Relaxed structures: NiAl(110) on YF3(111) (β-YF3 structure)

The metal film is strained to fit the substrate, and the learned potential PET-MAD placed it. DFT then relaxed the substrate's upper half and the film's two nearest planes, with the rest of the film rigid.

The substrate's slab alone (72 F and 24 Y atoms), relaxed in r2SCAN+rVV10:
96
Lattice="2.4516 7.7232 0 -12.9627 7.7232 0 0 0 28.3062" pbc="T T F"
F -8.694 6.795 5.5
F -0.987 6.795 5.5
F -11.909 9.052 5.818
F -4.202 9.052 5.818
F -0.97 3.662 6.091
F -3.184 5.338 6.112
F -6.226 11.386 6.091
F -8.44 13.062 6.112
Y -10.653 7.451 6.529
Y -2.945 7.451 6.529
F -8.822 8.984 6.56
F -1.115 8.984 6.56
F -5.092 3.462 6.693
F -10.348 11.185 6.693
Y -7.254 7.324 7.004
Y 0.453 7.324 7.004
Y -2.931 3.373 7.166
Y -8.186 11.096 7.166
F -1.231 1.601 7.388
F -5.026 6.955 7.369
F -6.487 9.325 7.388
F -10.282 14.678 7.369
Y 0.62 2.959 7.475
Y -4.636 10.682 7.475
F -6.847 5.274 7.773
F 0.86 5.274 7.773
F -9.194 6.739 8.098
F -1.487 6.739 8.098
F -10.951 8.944 8.188
F -3.244 8.944 8.188
F -1.248 3.982 8.595
F -6.503 11.705 8.595
F -3.597 4.926 8.676
F -8.853 12.649 8.676
F -3.288 2.166 9.217
F -6.89 7.483 9.17
F 0.817 7.483 9.17
F -8.543 9.89 9.217
F -5.745 3.548 9.325
F -11 11.271 9.325
Y -5.464 5.787 9.659
Y -10.72 13.51 9.659
F 0.08 1.859 9.787
F -5.176 9.582 9.787
F -11.321 7.111 9.885
F -3.614 7.111 9.885
Y -1.919 5.577 10.058
Y -7.174 13.301 10.058
Y -10.697 9.302 10.375
Y -2.99 9.302 10.375
F -7.43 5.317 10.629
F 0.277 5.317 10.629
F -8.992 7.761 10.596
F -1.285 7.761 10.596
Y -1.881 1.395 10.816
Y -7.136 9.118 10.816
F -1.584 3.598 11.156
F -6.84 11.321 11.156
F -4.062 4.945 11.255
F -5.725 7.387 11.299
F 1.982 7.387 11.299
F -9.317 12.669 11.255
F -9.019 9.959 11.784
F -1.312 9.959 11.784
F -11.381 10.891 11.873
F -3.674 10.892 11.873
F -9.351 5.908 12.283
F -1.644 5.908 12.283
F -11.125 8.141 12.361
F -3.418 8.141 12.361
F -0.513 1.879 12.712
F -5.769 9.602 12.712
Y -0.274 4.183 13.036
Y -5.529 11.906 13.036
F -6.135 5.537 13.074
F 1.572 5.537 13.074
F -7.584 7.918 13.118
F 0.124 7.918 13.118
Y -4.436 3.765 13.304
Y -9.691 11.488 13.304
Y -5.356 7.541 13.453
Y 2.351 7.541 13.453
F -2.274 3.677 13.788
F -7.53 11.401 13.788
F -3.791 5.882 13.887
Y -9.668 7.421 13.922
Y -1.961 7.421 13.922
F -9.046 13.605 13.887
F -9.432 9.53 14.356
F -1.725 9.53 14.356
F -11.64 11.208 14.4
F -3.933 11.208 14.4
F -8.424 5.815 14.663
F -0.717 5.815 14.663
F -11.624 8.066 14.96
F -3.917 8.066 14.96

The strained film alone (40 Al and 40 Ni atoms), relaxed in r2SCAN+rVV10:
80
Lattice="2.4516 7.7232 0 -12.9627 7.7232 0 0 0 28.3062" pbc="T T F"
Al -1.13 4.687 17.091
Al -3.968 5.459 17.091
Al -6.805 6.232 17.091
Al -9.643 7.004 17.091
Al -12.481 7.776 17.091
Al 0.096 8.549 17.091
Al -2.742 9.321 17.091
Al -5.58 10.093 17.091
Al -8.417 10.865 17.091
Al -11.255 11.638 17.091
Ni -0.324 2.37 17.276
Ni -3.162 3.142 17.276
Ni -6 3.915 17.276
Ni 0.902 6.232 17.276
Ni -1.936 7.004 17.276
Ni -4.774 7.776 17.276
Ni -7.611 8.549 17.276
Ni -10.449 9.321 17.276
Ni -6.386 12.41 17.276
Ni -9.223 13.182 17.276
Al -1.743 2.755 19.147
Al -4.581 3.527 19.147
Al -0.517 6.617 19.147
Al -3.355 7.389 19.147
Al -6.193 8.161 19.147
Al -9.03 8.934 19.147
Al -11.868 9.706 19.147
Al -4.967 12.023 19.147
Al -7.804 12.795 19.147
Al -10.642 13.568 19.147
Ni 0.289 4.3 19.177
Ni -2.549 5.072 19.177
Ni -5.387 5.844 19.177
Ni -8.224 6.617 19.177
Ni -11.062 7.389 19.177
Ni 1.515 8.161 19.177
Ni -1.323 8.934 19.177
Ni -4.161 9.706 19.177
Ni -6.998 10.478 19.177
Ni -9.836 11.251 19.177
Ni -0.324 2.369 21.135
Ni -3.161 3.141 21.135
Ni -5.999 3.914 21.135
Al -1.13 4.686 21.135
Al -3.967 5.458 21.135
Al -6.805 6.231 21.135
Ni 0.902 6.231 21.135
Al -9.643 7.003 21.135
Ni -1.936 7.003 21.135
Al -12.48 7.775 21.135
Ni -4.773 7.775 21.135
Ni -7.611 8.548 21.135
Al 0.096 8.548 21.135
Ni -10.449 9.32 21.135
Al -2.741 9.32 21.135
Al -5.579 10.092 21.135
Al -8.417 10.865 21.135
Al -11.255 11.637 21.135
Ni -6.385 12.409 21.135
Ni -9.223 13.182 21.135
Al -1.743 2.755 23.155
Al -4.58 3.528 23.155
Ni 0.289 4.3 23.155
Ni -2.549 5.072 23.155
Ni -5.386 5.844 23.155
Ni -8.224 6.617 23.155
Al -0.517 6.617 23.155
Ni -11.062 7.389 23.155
Al -3.354 7.389 23.155
Al -6.192 8.161 23.155
Ni 1.515 8.161 23.155
Al -9.03 8.934 23.155
Ni -1.323 8.934 23.155
Al -11.868 9.706 23.155
Ni -4.16 9.706 23.155
Ni -6.998 10.478 23.155
Ni -9.836 11.251 23.155
Al -4.966 12.023 23.155
Al -7.804 12.795 23.155
Al -10.642 13.568 23.155
